Relaxed point defects in Ag2HgGeTe2S2 (C2)

Each is one defect in a periodic cell, named by the atoms that it adds and removes. Nearby atoms may have rearranged, and its site needn't be the most stable one. Unless it was free, the lattice is the bulk crystal's, which may come from another functional.

One S vacancy (Ag12Ge6Hg6S11Te12, charge -2), relaxed in r2SCAN+rVV10:
47
Lattice="4.1327 -8.8929 5.4029 4.1327 8.8929 5.4029 -5.0205 0 10.7058" pbc="T T T"
S 0.479 -1.506 1.964
Ag 1.512 3.326 3.474
Ag 1.761 -2.858 3.685
Te -0.298 1.37 4.464
Hg 4.034 -0.373 5.387
Te 1.865 4.196 6.16
Te 1.884 -1.849 6.282
Ag -0.049 0.129 6.937
S -1.997 -1.53 7.161
S 4.673 1.432 7.32
Ge 2.888 2.591 8.008
Ge 2.868 8.66 8.006
Ge 3.045 -3.601 8.07
S 1.104 1.449 8.74
S 0.936 -4.349 8.822
Ag -0.968 2.932 8.981
Ag -0.909 -2.651 9.095
Ag 5.855 0.132 9.184
Te 3.8 -1.696 9.889
Te -2.821 1.023 9.856
Te 3.902 4.122 9.872
Hg 1.505 -6.106 10.627
Hg 1.671 5.6 10.627
Hg 1.606 -0.303 10.768
Te -0.525 4.102 11.513
Te 6.391 1.442 11.551
Te -0.655 -1.675 11.684
Ag 4.102 -2.727 12.419
Ag -2.638 0.192 12.533
Ag 4.207 2.961 12.466
S 2.172 -4.419 12.693
S 2.171 1.45 12.763
Ge 0.345 8.457 13.37
Ge 0.352 -3.344 13.451
Ge 0.393 2.615 13.47
S 5.244 -1.4 14.194
S -1.401 1.525 14.243
S -1.325 -4.535 14.263
Ag 3.153 0.043 14.574
Te 1.321 4.239 15.308
Te 1.29 -1.903 15.443
Hg -0.963 5.727 16.004
Hg -0.15 -5.692 16.928
Te 3.523 1.257 17.02
Ag 1.253 -3.447 17.807
Ag 1.531 3.164 17.889
S 2.623 -1.63 19.314

One S vacancy (Ag12Ge6Hg6S11Te12, charge -1, atomic moments summing to 0.7 μB), loosely relaxed in r2SCAN+rVV10:
47
Lattice="4.1327 -8.8929 5.4029 4.1327 8.8929 5.4029 -5.0205 0 10.7058" pbc="T T T"
S 0.434 -1.549 1.942
Ag 1.619 3.055 3.424
Ag 1.768 -2.86 3.669
Te -0.287 1.264 4.469
Hg 4.132 -0.28 5.457
Te 1.899 4.167 6.051
Te 1.901 -1.728 6.232
Hg 4.546 -6.237 6.296
Ag -0.034 0.204 7.031
S -1.946 -1.474 7.248
S 4.69 1.543 7.359
Ge 3.193 -3.321 7.941
Ge 2.878 2.685 8.024
Ge 2.805 8.548 8.058
S 1.268 -4.363 8.727
S 1.096 1.549 8.79
Ag -0.744 -2.838 8.977
Ag 5.944 0.109 9.047
Ag -0.831 3.16 9.11
Te 3.837 -1.605 9.881
Te -2.741 1.174 9.872
Te 3.789 4.256 9.909
Hg 1.62 -6.076 10.677
Hg 1.61 -0.248 10.811
Hg 1.493 5.643 10.754
Te -0.599 -1.765 11.605
Te 6.174 1.253 11.575
Te -0.753 4.213 11.695
Ag 4.155 -2.8 12.343
Ag -2.614 0.031 12.438
Ag 4.201 3.091 12.442
S 2.185 -4.389 12.735
S 2.184 1.506 12.761
Ge 0.404 8.566 13.411
Ge 0.358 -3.313 13.495
Ge 0.376 2.627 13.485
S 5.138 -1.459 14.204
S -1.362 1.408 14.181
S -1.32 -4.505 14.304
Ag 3.084 0.067 14.606
Te 1.359 4.241 15.302
Te 1.298 -1.96 15.556
Hg -0.952 5.763 15.903
Te 3.589 1.329 17.002
Ag 0.612 -3.789 17.63
Ag 1.592 3.216 17.894
S 2.731 -1.565 19.248

One Te vacancy (Ag12Ge6Hg6S12Te11, charge +2), loosely relaxed in r2SCAN+rVV10:
47
Lattice="4.1327 -8.8929 5.4029 4.1327 8.8929 5.4029 -5.0205 0 10.7058" pbc="T T T"
S 0.565 -1.434 1.785
Ag 1.676 -2.893 3.441
Ag 1.9 3.372 3.73
Hg 4.08 -0.329 5.464
Te 1.881 -1.875 6.136
Te 1.806 4.205 6.313
S -1.967 -1.453 7.2
S 4.677 1.527 7.243
S 4.546 -4.63 7.393
Ge 2.633 8.112 7.468
Ag 0.177 -0.282 7.61
Ge 2.867 -3.341 8.094
Ge 2.908 2.599 8.066
S 1.088 -4.484 8.84
S 1.125 1.544 8.901
Ag -0.851 -2.803 8.985
Ag 5.909 0.345 9.034
Ag -0.775 3.204 8.998
Te 3.913 -1.661 9.814
Te -2.746 1.292 9.755
Te 3.987 4.135 9.895
Hg 1.611 -0.399 10.767
Hg 1.742 5.345 10.95
Hg 1.15 -5.726 11.159
Te -0.656 -1.768 11.604
Te 5.897 1.279 11.642
Te -0.638 4.137 11.628
Ag -2.488 0.274 12.294
Ag 4.292 -2.415 12.429
Ag 3.891 3.219 12.52
S 2.109 1.434 12.684
S 2.28 -4.166 12.762
Ge 0.377 8.529 13.415
Ge 0.371 -3.2 13.529
Ge 0.33 2.549 13.471
S -1.356 -4.471 14.163
Ag 3.247 -0.113 14.243
S -1.487 1.467 14.217
S 5.422 -1.412 14.443
Te 1.351 4.188 15.243
Te 1.324 -1.77 15.455
Hg -0.926 -6.362 16.025
Hg -0.975 5.476 15.961
Te 3.568 1.098 16.842
Ag 1.74 3.056 17.754
Ag 1.49 -3.036 18.003
S 2.696 -1.446 19.555

One Te vacancy (Ag12Ge6Hg6S12Te11, charge -2), loosely relaxed in r2SCAN+rVV10:
47
Lattice="4.1327 -8.8929 5.4029 4.1327 8.8929 5.4029 -5.0205 0 10.7058" pbc="T T T"
S 0.453 -1.378 1.947
Ge -1.258 -0.14 2.964
Ag 1.6 -2.834 3.564
Ag 1.552 3.184 3.817
Hg 3.988 -6.351 5.315
Hg -0.637 1.709 5.271
Hg 4.071 -0.3 5.421
Hg 4.171 5.755 5.503
Te 1.818 -1.756 6.174
Te 1.883 4.303 6.278
S -2.032 -1.528 7.236
S 4.654 1.564 7.249
S 4.513 -4.562 7.372
Ag -0.024 -0.04 7.421
Ge 2.761 -3.331 8.1
Ge 2.876 2.67 8.062
S 1.112 -4.515 8.924
S 1.139 1.538 8.921
Ag -0.9 3.126 8.917
Ag -0.777 -2.835 8.961
Ag 5.83 0.235 8.981
Te 3.86 -1.704 9.833
Te -2.823 1.211 9.838
Te 3.794 4.221 9.951
Hg 1.457 5.694 10.526
Hg 1.681 -0.338 10.894
Te -0.687 4.164 11.547
Te -0.638 -1.718 11.583
Te 5.919 1.135 11.615
Ag 3.814 -2.816 12.418
Ag -2.595 0.176 12.422
Ag 4.122 3.108 12.511
S 1.988 -4.492 12.595
S 2.086 1.513 12.767
Ge 0.324 8.597 13.31
Ge 0.338 -3.314 13.436
Ge 0.287 2.666 13.457
S 5.107 -1.486 14.072
S -1.474 -4.445 14.158
S -1.532 1.541 14.2
Ag 3.214 0.193 14.598
Te 1.287 -1.74 15.323
Te 1.298 4.246 15.264
Te 3.967 1.44 16.899
Ag 1.803 2.952 17.707
Ag 1.446 -2.946 17.884
S 2.703 -1.459 19.495

One Te vacancy (Ag12Ge6Hg6S12Te11, charge +1, atomic moments summing to 0.7 μB), loosely relaxed in r2SCAN+rVV10:
47
Lattice="4.1327 -8.8929 5.4029 4.1327 8.8929 5.4029 -5.0205 0 10.7058" pbc="T T T"
S 0.673 -1.415 1.901
Ag 1.711 -3.005 3.456
Ag 1.921 3.42 3.739
Hg 4.055 -0.327 5.473
Te 1.864 -1.894 6.135
Te 1.904 4.272 6.309
Ge 2.546 7.758 7.149
S -1.987 -1.506 7.201
S 4.677 1.498 7.274
S 4.573 -4.58 7.394
Ag 0.13 -0.297 7.595
Ge 2.881 -3.317 8.106
Ge 2.913 2.611 8.058
S 1.086 -4.468 8.829
S 1.121 1.532 8.855
Ag -0.84 -2.77 9.02
Ag -0.724 3.244 9.021
Ag 5.913 0.393 9.133
Te -2.674 1.283 9.73
Te 3.914 -1.656 9.836
Te 3.871 4.181 9.906
Hg 1.53 5.516 10.589
Hg 1.6 -0.404 10.754
Hg 1.09 -5.768 11.082
Te -0.666 -1.744 11.636
Te -0.665 4.188 11.637
Te 5.988 1.283 11.735
Ag -2.51 0.332 12.315
Ag 4.104 -2.501 12.51
Ag 3.963 3.195 12.472
S 2.105 1.472 12.635
S 2.22 -4.244 12.751
Ge 0.344 2.592 13.446
Ge 0.401 8.513 13.43
Ge 0.346 -3.231 13.532
S -1.33 -4.541 14.192
Ag 3.19 -0.089 14.197
S -1.464 1.508 14.22
S 5.379 -1.319 14.405
Te 1.418 4.157 15.245
Te 1.306 -1.773 15.444
Hg -0.858 -6.456 16.095
Hg -0.749 5.581 16.159
Te 3.544 1.048 16.854
Ag 1.731 3.015 17.78
Ag 1.49 -2.943 18.057
S 2.726 -1.428 19.626

One Te vacancy (Ag12Ge6Hg6S12Te11, charge -1, atomic moments summing to 0.7 μB), loosely relaxed in r2SCAN+rVV10:
47
Lattice="4.1327 -8.8929 5.4029 4.1327 8.8929 5.4029 -5.0205 0 10.7058" pbc="T T T"
S 0.485 -1.364 1.966
Ag 1.607 -2.827 3.598
Ag 1.498 3.101 3.781
Hg -0.849 1.526 5.069
Hg 4.025 -6.289 5.332
Hg 4.081 -0.276 5.443
Hg 4.094 5.725 5.512
Te 1.824 -1.735 6.189
Te 1.824 4.231 6.255
S -2.02 -1.517 7.264
S 4.678 1.592 7.261
S 4.514 -4.52 7.391
Ag -0.055 0.003 7.388
Ge 2.743 -3.309 8.116
Ge 2.885 2.675 8.071
Ge 2.838 8.699 8.219
S 1.117 -4.524 8.932
Ag 5.811 0.162 8.929
S 1.128 1.545 8.888
Ag -0.886 3.13 8.884
Ag -0.789 -2.872 8.974
Te -2.822 1.237 9.848
Te 3.834 -1.693 9.868
Te 3.803 4.227 9.953
Hg 1.478 5.663 10.619
Hg 1.647 -0.299 10.917
Te -0.698 4.159 11.546
Te -0.648 -1.733 11.589
Te 5.946 1.16 11.589
Ag 3.884 -2.83 12.442
Ag -2.544 0.186 12.41
Ag 4.144 3.103 12.512
S 2.004 -4.457 12.598
S 2.092 1.533 12.781
Ge 0.329 8.607 13.34
Ge 0.35 -3.293 13.457
Ge 0.285 2.682 13.465
S 5.156 -1.495 14.121
S -1.468 -4.427 14.163
S -1.527 1.545 14.211
Ag 3.253 0.192 14.596
Te 1.298 -1.709 15.331
Te 1.27 4.267 15.297
Te 4.022 1.453 16.897
Ag 1.854 2.962 17.706
Ag 1.46 -2.926 17.875
S 2.711 -1.466 19.514

One Ag vacancy (Ag11Ge6Hg6S12Te12, charge -1), loosely relaxed in r2SCAN+rVV10:
47
Lattice="4.1327 -8.8929 5.4029 4.1327 8.8929 5.4029 -5.0205 0 10.7058" pbc="T T T"
S 0.57 -1.413 1.88
Ag 1.699 -2.822 3.581
Ag 1.79 3.054 3.635
Te -0.272 1.224 4.469
Hg 4.146 5.63 5.517
Te 1.912 -1.757 6.181
Te 1.879 4.139 6.208
Ag -0.017 0.155 7.032
S -1.953 -1.499 7.297
S 4.619 1.458 7.297
S 4.645 -4.472 7.353
Ge 2.887 8.496 8.048
Ge 2.877 -3.298 8.064
Ge 2.853 2.596 8.077
S 1.076 -4.386 8.842
S 1.058 1.496 8.835
Ag 5.827 0.163 9.069
Ag -1.077 2.979 9.096
Ag -0.767 -2.65 9.21
Te 3.798 -1.683 9.907
Te 3.901 4.172 9.88
Te -2.733 0.966 10.047
Hg 1.629 -6.261 10.755
Hg 1.482 -0.38 10.764
Hg 1.675 5.596 10.772
Te 6.03 1.222 11.644
Te -0.569 4.188 11.587
Te -0.765 -1.636 11.768
Ag 4.091 -2.828 12.426
Ag 4.11 3.144 12.479
S 2.134 -4.454 12.695
S 2.175 1.505 12.672
Ge 0.34 -3.316 13.428
Ge 0.387 2.61 13.46
Ge 0.393 8.528 13.451
S -1.401 1.401 13.937
S -1.379 -4.515 14.231
S 5.234 -1.514 14.219
Ag 3.301 0.152 14.438
Te 1.356 -1.755 15.279
Te 1.367 4.239 15.276
Hg -0.935 -0.251 15.927
Hg -0.787 -6.36 16.131
Te 3.52 1.214 17.028
Ag 1.578 -2.864 17.824
Ag 1.534 3.124 17.835
S 2.724 -1.503 19.565

One Hg vacancy (Ag12Ge6Hg5S12Te12, charge -2), loosely relaxed in r2SCAN+rVV10:
47
Lattice="4.1327 -8.8929 5.4029 4.1327 8.8929 5.4029 -5.0205 0 10.7058" pbc="T T T"
S 0.528 -1.528 1.994
Ag 1.648 3.16 3.602
Ag 1.787 -2.885 3.67
Te -0.271 1.199 4.508
Hg 4.13 -0.362 5.419
Hg 4.127 5.651 5.415
Te 1.888 4.157 6.223
Te 1.881 -1.758 6.27
Ag -0.057 0.176 7.071
S 4.571 -4.494 7.243
S -1.989 -1.505 7.265
S 4.675 1.48 7.336
Ge 2.84 8.545 8.028
Ge 2.929 -3.323 8.107
Ge 2.894 2.617 8.088
S 1.102 -4.43 8.839
S 1.102 1.499 8.837
Ag -1.009 2.932 9.022
Ag -0.817 -2.788 9.053
Ag 5.894 0.252 9.17
Te 3.899 -1.673 9.913
Te -3.104 1.348 9.878
Te 3.889 4.156 9.946
Hg 1.619 -6.263 10.767
Hg 1.621 -0.329 10.769
Hg 1.624 5.548 10.767
Te -0.663 -1.679 11.595
Te 6.352 1.347 11.623
Te -0.644 4.147 11.561
Ag -2.641 0.252 12.327
Ag 4.076 -2.803 12.443
Ag 4.266 2.927 12.479
S 2.137 -4.425 12.67
S 2.144 1.51 12.669
Ge 0.313 -3.317 13.411
Ge 0.348 2.619 13.43
Ge 0.4 8.545 13.491
S 5.235 -1.519 14.242
S -1.428 1.471 14.171
S -1.327 -4.501 14.257
Ag 3.319 0.177 14.415
Te 1.36 -1.735 15.239
Te 1.351 4.181 15.279
Te 3.513 1.178 16.994
Ag 1.477 -2.894 17.826
Ag 1.619 3.15 17.882
S 2.717 -1.536 19.517

One Ge vacancy (Ag12Ge5Hg6S12Te12, charge -4), loosely relaxed in r2SCAN+rVV10:
47
Lattice="4.1327 -8.8929 5.4029 4.1327 8.8929 5.4029 -5.0205 0 10.7058" pbc="T T T"
S 0.5 -1.491 1.95
Ag 1.741 3.099 3.645
Ag 1.753 -2.626 3.808
Te -0.384 1.303 4.549
Hg 3.915 -0.51 5.411
Hg 4.008 5.594 5.399
Hg 4.413 -6.045 5.798
Te 1.801 4.168 6.285
Te 1.971 -2.089 6.462
Ag 0.24 -0.023 6.903
S -1.963 -1.454 7.271
S 4.652 1.43 7.327
S 4.671 -4.337 7.516
Ge 2.875 2.576 8.084
Ge 2.876 8.603 8.08
S 1.076 -4.353 8.647
S 1.094 1.423 8.812
Ag -0.813 -2.828 9.005
Ag -0.801 3.131 8.97
Ag 5.524 -0.002 9.235
Te 3.777 -2.057 9.677
Te -2.757 1.216 9.851
Te 3.948 4.187 9.869
Hg 1.339 -6.041 10.382
Hg 1.84 -0.507 10.768
Hg 1.738 5.597 10.769
Te -0.616 -1.737 11.603
Te 6.145 1.298 11.602
Te -0.559 4.225 11.555
Ag 4.028 -2.627 12.32
Ag -2.565 0.143 12.427
Ag 4.032 3.092 12.491
S 2.129 -4.433 12.644
S 2.103 1.464 12.654
Ge 0.368 -3.314 13.434
Ge 0.367 2.639 13.433
Ge 0.366 8.536 13.435
S -1.388 -4.445 14.209
S 5.252 -1.494 14.198
S -1.367 1.456 14.198
Ag 3.311 0.157 14.419
Te 1.352 -1.724 15.254
Te 1.29 4.242 15.301
Te 3.487 1.199 17.008
Ag 1.56 -2.836 17.844
Ag 1.545 3.12 17.876
S 2.693 -1.455 19.585

One Ge vacancy (Ag12Ge5Hg6S12Te12, charge -3, atomic moments summing to 0.7 μB), relaxed in r2SCAN+rVV10:
47
Lattice="4.1327 -8.8929 5.4029 4.1327 8.8929 5.4029 -5.0205 0 10.7058" pbc="T T T"
S 0.507 -1.496 1.937
Ag 1.72 3.094 3.605
Ag 1.712 -2.643 3.813
Te -0.359 1.277 4.541
Hg 3.95 -0.508 5.376
Hg 4.025 5.625 5.372
Hg 4.392 -6.029 5.797
Te 1.825 4.161 6.255
Te 1.991 -2.024 6.444
Ag 0.209 0.002 6.93
S -1.97 -1.442 7.284
S 4.644 1.41 7.332
S 4.617 -4.31 7.522
Ge 2.875 2.578 8.071
Ge 2.88 8.587 8.076
S 1.109 -4.312 8.633
S 1.105 1.413 8.812
Ag -0.789 3.095 8.918
Ag -0.838 -2.872 8.993
Ag 5.534 0.004 9.228
Te 3.751 -2.017 9.705
Te -2.786 1.248 9.852
Te 3.929 4.16 9.888
Hg 1.381 -6.019 10.363
Hg 1.82 -0.506 10.809
Hg 1.728 5.616 10.787
Te -0.562 4.183 11.528
Te -0.616 -1.742 11.584
Te 6.134 1.277 11.614
Ag 4.066 -2.634 12.334
Ag -2.562 0.156 12.41
Ag 4.047 3.089 12.526
S 2.137 -4.421 12.647
S 2.117 1.467 12.665
Ge 0.363 -3.315 13.43
Ge 0.368 2.634 13.434
Ge 0.362 8.561 13.432
S -1.401 -4.439 14.204
S 5.255 -1.492 14.22
S -1.38 1.463 14.199
Ag 3.299 0.153 14.445
Te 1.345 -1.746 15.284
Te 1.298 4.205 15.322
Te 3.534 1.246 16.998
Ag 1.573 -2.905 17.865
Ag 1.531 3.082 17.914
S 2.694 -1.445 19.564

One interstitial S atom (Ag12Ge6Hg6S13Te12, charge -2), loosely relaxed in r2SCAN+rVV10:
49
Lattice="4.1327 -8.8929 5.4029 4.1327 8.8929 5.4029 -5.0205 0 10.7058" pbc="T T T"
S 0.447 -1.404 1.773
Ag 1.681 -2.529 3.568
Ag 1.537 2.929 3.68
Te -0.398 1.114 4.516
Hg 4.149 -6.01 5.466
Te 1.923 4.169 6.129
Te 1.827 -1.717 6.23
Ag -0.191 0.115 7.056
S 4.578 1.473 7.223
S 4.754 -4.344 7.394
Ge 2.76 8.601 7.889
Ge 2.885 -3.299 8.032
Ge 2.848 2.638 8.022
Ag -0.858 -3.599 8.563
S 1.307 -4.713 8.7
S -1.518 -1.257 8.662
S 1.08 1.542 8.777
Ag 5.87 0.325 9.035
Ag -0.867 3.144 9.1
Te 3.832 -1.614 9.78
Te 3.99 4.205 9.78
Te -2.935 1.414 9.855
Hg 1.455 -0.421 10.612
Hg 1.59 -6.304 10.955
Hg 2.006 5.519 11.189
S 0.816 7.658 11.337
Te -0.676 -1.99 11.377
Te 6.021 1.428 11.544
Te -0.631 4.127 11.652
Ag 4.076 -2.873 12.198
Ag -2.449 0.059 12.179
Ag 3.822 3.004 12.328
S 1.959 1.328 12.617
S 2.159 -4.397 12.721
Ge 0.405 -3.154 13.44
Ge 0.205 2.477 13.402
Ge 0.534 8.407 13.406
S 5.056 -1.33 13.83
S -1.527 1.278 14.147
S -1.414 -4.199 14.284
Ag 3.37 0.53 14.528
Te 1.535 -1.689 15.294
Te 1.264 3.932 15.32
Hg -0.852 5.621 15.936
Hg -0.859 -0.513 16
Te 3.354 1.451 17.137
Ag 1.689 -2.744 17.854
Ag 1.42 3.148 18.267
S 2.732 -1.391 19.644

One interstitial S atom (Ag12Ge6Hg6S13Te12, charge -1, atomic moments summing to 0.7 μB), loosely relaxed in r2SCAN+rVV10:
49
Lattice="4.1327 -8.8929 5.4029 4.1327 8.8929 5.4029 -5.0205 0 10.7058" pbc="T T T"
S 0.613 -1.367 2.031
Ag 1.629 -3.032 3.608
Ag 1.522 2.915 3.726
Te -0.536 1.261 4.62
Hg 4.074 -6.091 5.647
Hg 4.365 5.482 5.764
Te 2.006 -1.742 6.096
Te 2.001 4.097 6.201
Ag -0.215 -0.228 6.864
S 4.75 1.466 7.318
S 4.767 -4.335 7.436
Ag -0.821 -3.435 7.693
Ge 2.908 -3.246 8.019
Ge 2.901 2.515 8.077
Ge 2.859 8.579 8.064
S 1.207 -4.521 8.626
S 1.073 1.352 8.603
S -1.555 -1.307 8.657
Ag 5.881 -0.038 8.969
Ag -0.599 3.135 9.102
Te 3.787 -1.696 9.907
Te -2.877 1.518 9.914
Te 3.721 4.168 9.898
Hg 1.335 -0.451 10.538
Hg 1.449 -5.942 10.891
Hg 1.536 5.877 11.012
Te -0.684 -2.131 11.422
Te 6.043 1.176 11.546
Te -0.781 4.21 11.622
Ag -2.274 0.047 12.184
Ag 4.181 -2.938 12.345
S 1.885 1.409 12.412
Ag 4.009 2.833 12.363
S 2.206 -4.42 12.816
Ge 0.246 2.582 13.356
Ge 0.403 -3.22 13.51
Ge 0.495 8.394 13.878
Ag 3.388 0.254 14.026
S 5.211 -1.495 14.073
S -1.469 1.385 14.141
S -1.317 -4.454 14.246
S -1.313 7.264 14.543
Te 1.483 4.144 15.111
Te 1.55 -1.706 15.3
Hg -0.728 -0.306 16.062
Te 3.151 1.664 16.497
S 4.43 -0.413 17.092
Ag 1.272 3.513 17.914
Ag 1.613 -2.575 17.978

One interstitial Te atom (Ag12Ge6Hg6S12Te13, charge -2), loosely relaxed in r2SCAN+rVV10:
49
Lattice="4.1327 -8.8929 5.4029 4.1327 8.8929 5.4029 -5.0205 0 10.7058" pbc="T T T"
Ag 1.801 -2.989 3.279
Te 0.389 0.167 3.62
Ag 1.503 3.133 3.809
Hg 4.03 -0.257 5.462
Hg 4.231 -6.653 5.551
Te -0.59 1.863 5.589
Te 1.818 -1.807 6.1
Te 2.072 4.368 6.211
S -2.076 -1.565 7.127
S 4.597 -4.588 7.292
S 4.649 1.595 7.332
Ag 0.061 -0.127 7.534
Ge 2.715 7.639 7.546
Ge 2.861 -3.332 7.985
Ge 2.882 2.729 8.09
S 0.978 -4.367 8.699
Ag -0.634 3.328 8.742
Ag 5.91 0.21 9.019
S 1.235 1.576 9.008
Ag -0.798 -2.515 9.057
Te -2.645 1.331 9.546
Te 4.085 -1.844 9.777
Te 3.767 4.471 9.831
Hg 0.996 -6.406 10.307
Hg 1.268 5.665 10.441
Hg 1.914 -0.6 10.892
Te -0.729 4.066 11.529
Te -0.529 -1.579 11.635
Te 6 1.047 11.652
S -3.722 -1.483 12.139
Ag -2.245 0.706 12.164
Ag 4.221 3.126 12.194
S 1.998 -4.384 12.548
Ag 3.97 -2.857 12.471
S 2.223 1.535 12.555
Ge 0.467 2.662 13.381
Ge 0.333 8.429 13.392
Ge 0.354 -3.248 13.498
S -1.288 -4.507 14.315
S 4.822 -1.341 14.253
S -1.313 1.643 14.263
Ag 3.13 0.482 14.569
Te 1.648 4.145 15.149
Te 1.28 -1.627 15.336
Hg -0.534 5.485 16.217
Te 3.167 1.201 17.214
Ag 1.504 -2.878 17.818
Ag 1.434 3.434 17.862
S 2.753 -1.622 19.614

One interstitial Te atom (Ag12Ge6Hg6S12Te13, charge -1, atomic moments summing to 0.7 μB), relaxed in r2SCAN+rVV10:
49
Lattice="4.1327 -8.8929 5.4029 4.1327 8.8929 5.4029 -5.0205 0 10.7058" pbc="T T T"
Ag 1.774 -2.957 3.276
Te 0.338 0.006 3.64
Ag 1.533 3.059 3.916
Hg 4.055 -0.288 5.465
Te -0.478 1.834 5.588
Te 1.887 -1.888 6.154
Te 2.065 4.468 6.265
S -2.034 -1.513 7.106
S 4.643 1.606 7.302
S 4.644 -4.638 7.367
Ge 2.625 7.653 7.513
Ag 0.141 -0.182 7.573
Ge 2.909 -3.386 8.043
Ge 2.897 2.747 8.092
S 1.012 -4.419 8.709
Ag -0.639 3.347 8.755
Ag -0.799 -2.585 9.005
Ag 5.925 0.26 9.003
S 1.232 1.602 8.993
Te -2.639 1.34 9.559
Te 4.067 -1.792 9.78
Te 3.791 4.449 9.871
Hg 1.075 -6.313 10.445
Hg 1.308 5.661 10.467
Hg 1.858 -0.57 10.858
Te -0.743 4.113 11.524
Te -0.549 -1.634 11.602
Te 6.008 1.077 11.645
S -3.79 -1.48 12.114
Ag -2.219 0.641 12.144
Ag 4.152 3.109 12.238
Ag 3.89 -2.781 12.452
S 1.994 -4.382 12.561
S 2.164 1.517 12.551
Ge 0.416 2.671 13.356
Ge 0.359 8.471 13.37
Ge 0.339 -3.248 13.498
S -1.35 1.611 14.238
S -1.312 -4.496 14.309
S 4.812 -1.349 14.255
Ag 3.129 0.5 14.557
Te 1.638 4.11 15.129
Te 1.298 -1.63 15.315
Hg -0.54 5.516 16.072
Hg -0.782 -6.622 16.222
Te 3.204 1.228 17.182
Ag 1.471 -2.864 17.809
Ag 1.407 3.449 17.867
S 2.754 -1.57 19.565

One interstitial Hg atom (Ag12Ge6Hg7S12Te12, charge +2), relaxed in r2SCAN+rVV10:
49
Lattice="4.1327 -8.8929 5.4029 4.1327 8.8929 5.4029 -5.0205 0 10.7058" pbc="T T T"
S 0.509 -1.393 1.791
Ag 1.795 -2.428 3.619
Ag 1.558 3.023 3.672
Te -0.306 1.107 4.557
Hg 4.107 -6.015 5.386
Hg 4.139 -0.482 5.441
Hg 4.116 5.575 5.402
Te 1.891 4.151 6.193
Te 1.821 -1.749 6.31
S 4.715 1.417 7.235
Ag 0.013 0.186 7.264
S 4.701 -4.355 7.375
S -2.008 -1.362 7.637
Ge 2.927 8.74 7.855
Ge 2.974 2.578 7.964
Ge 2.875 -3.303 8.13
S 1.153 -4.557 8.8
S 1.189 1.588 8.911
Ag -0.71 3.285 9.038
Ag -0.718 -2.97 9.12
Ag 5.728 0.179 9.115
Te 4.039 4.261 9.701
Te -2.777 1.468 9.945
Te 3.853 -1.75 9.991
Hg 1.572 -6.357 10.721
Hg 1.586 7.361 10.741
Hg 1.619 -0.365 10.799
Hg 1.587 4.318 10.77
Te 5.986 1.446 11.538
Te -0.677 -1.698 11.56
Te -0.88 4.168 11.792
Ag 3.955 -3.081 12.441
Ag -2.582 0.252 12.402
Ag 3.934 3.261 12.37
S 2.042 1.577 12.638
S 1.992 -4.563 12.665
Ge 0.31 -3.288 13.386
Ge 0.231 2.558 13.56
Ge 0.259 8.738 13.652
S 5.187 -1.368 13.841
S -1.526 -4.319 14.146
Ag 3.198 0.195 14.324
S -1.492 1.382 14.309
Te 1.396 -1.775 15.222
Te 1.329 4.184 15.28
Te 3.462 1.139 16.981
Ag 1.619 3.108 17.814
Ag 1.426 -2.512 17.902
S 2.685 -1.408 19.707

One interstitial Ge atom (Ag12Ge7Hg6S12Te12, charge +4), loosely relaxed in r2SCAN+rVV10:
49
Lattice="4.1327 -8.8929 5.4029 4.1327 8.8929 5.4029 -5.0205 0 10.7058" pbc="T T T"
S 0.438 -1.621 1.983
Ag 1.628 3.186 3.562
Ag 1.687 -2.605 3.832
Te -0.239 1.249 4.454
Hg 4.132 -6.252 5.414
Hg 4.141 -0.444 5.425
Te 1.815 4.227 6.143
Te 1.831 -1.623 6.367
Ag -0.156 0.378 7.068
S 4.781 -4.374 7.166
S 4.766 1.54 7.238
S -1.898 -1.398 7.438
Ge 3.036 2.742 7.844
Ge 2.976 -3.341 7.987
Ge 2.864 8.566 8.04
Ag -0.982 2.799 8.742
S 1.226 -4.465 8.83
S 1.333 1.482 8.833
Ag 5.968 0.112 8.875
Ag -0.678 -2.868 9.042
Te 4.064 -1.803 9.811
Te -2.792 1.135 10.028
Te 3.691 4.19 10.087
Hg 1.63 -6.333 10.771
Hg 1.605 -1.258 10.762
Ge 1.623 2.72 10.756
Hg 1.607 6.228 10.762
Te -0.455 4.174 11.43
Te 6.036 1.13 11.498
Te -0.842 -1.86 11.691
Ag 3.955 -2.88 12.426
Ag -2.721 0.058 12.63
S 2.027 -4.455 12.681
S 1.908 1.453 12.66
Ag 4.221 2.784 12.776
Ge 0.269 -3.347 13.538
Ge 0.372 8.58 13.482
Ge 0.205 2.715 13.661
S 5.135 -1.416 14.068
S -1.516 1.5 14.252
S -1.532 -4.388 14.354
Ag 3.435 0.398 14.45
Te 1.415 -1.604 15.132
Te 1.435 4.244 15.324
Hg -0.889 5.542 16.091
Te 3.481 1.26 17.062
Ag 1.552 -2.595 17.662
Ag 1.624 3.237 17.906
S 2.785 -1.598 19.522

One interstitial Ge atom (Ag12Ge7Hg6S12Te12, charge +2), loosely relaxed in r2SCAN+rVV10:
49
Lattice="4.1327 -8.8929 5.4029 4.1327 8.8929 5.4029 -5.0205 0 10.7058" pbc="T T T"
S 0.472 -1.51 1.877
Ag 1.455 -2.773 3.73
Ag 2.22 3.638 3.709
Te -0.278 1.132 4.6
Hg 4.056 5.499 5.386
Hg 4.175 -0.364 5.461
Te 1.904 -1.753 6.251
Te 1.781 4.193 6.364
S -1.99 -1.637 7.1
S 4.69 1.434 7.328
S 4.563 -4.442 7.372
Ag -0.059 -0.103 7.416
Ge 4.569 -6.833 7.467
Ge 2.901 2.547 8.06
Ge 2.831 -3.216 8.195
Ge 2.813 8.354 8.185
S 1.111 1.481 8.88
Ag -0.844 3.095 8.905
S 1.089 -4.36 8.97
Ag -0.854 -2.671 9.063
Ag 5.986 0.394 9.216
Te -2.71 1.056 9.695
Te 3.971 -1.611 9.918
Te 3.919 4.035 9.947
Hg 1.602 5.286 10.725
Hg 1.606 -6.268 10.767
Hg 1.685 -0.311 10.835
Te -0.639 -1.638 11.615
Te -0.666 3.981 11.574
Te 6.152 1.324 11.851
Ag 3.924 -2.676 12.433
Ag -2.612 0.221 12.426
S 2.097 -4.424 12.646
Ag 4.085 3.213 12.619
S 2.221 1.488 12.729
Ge 0.393 8.394 13.286
Ge 0.348 -3.264 13.407
Ge 0.412 2.559 13.487
S -1.534 -4.299 14.093
S 5.191 -1.65 14.309
S -1.4 1.492 14.268
Ag 3.229 -0.031 14.397
Hg -0.983 -6.541 15.006
Te 1.361 4.242 15.248
Te 1.332 -1.844 15.361
Te 3.522 1.143 16.911
Ag 1.612 3.051 17.733
Ag 1.692 -2.993 17.91
S 2.712 -1.474 19.58
